Relaxed crystal structures

Mn28Ni (I-43m), relaxed in r2SCAN:
{"group": "I-43m", "cell": {"a": 9.338}, "sites": [["Mn", "24g", 0.0899, 0.0899, 0.2771], ["Mn", "24g", 0.1417, 0.1417, 0.5348], ["Mn", "8c", 0.3172, 0.3172, 0.3172], ["Ni", "2a", 0, 0, 0]]}
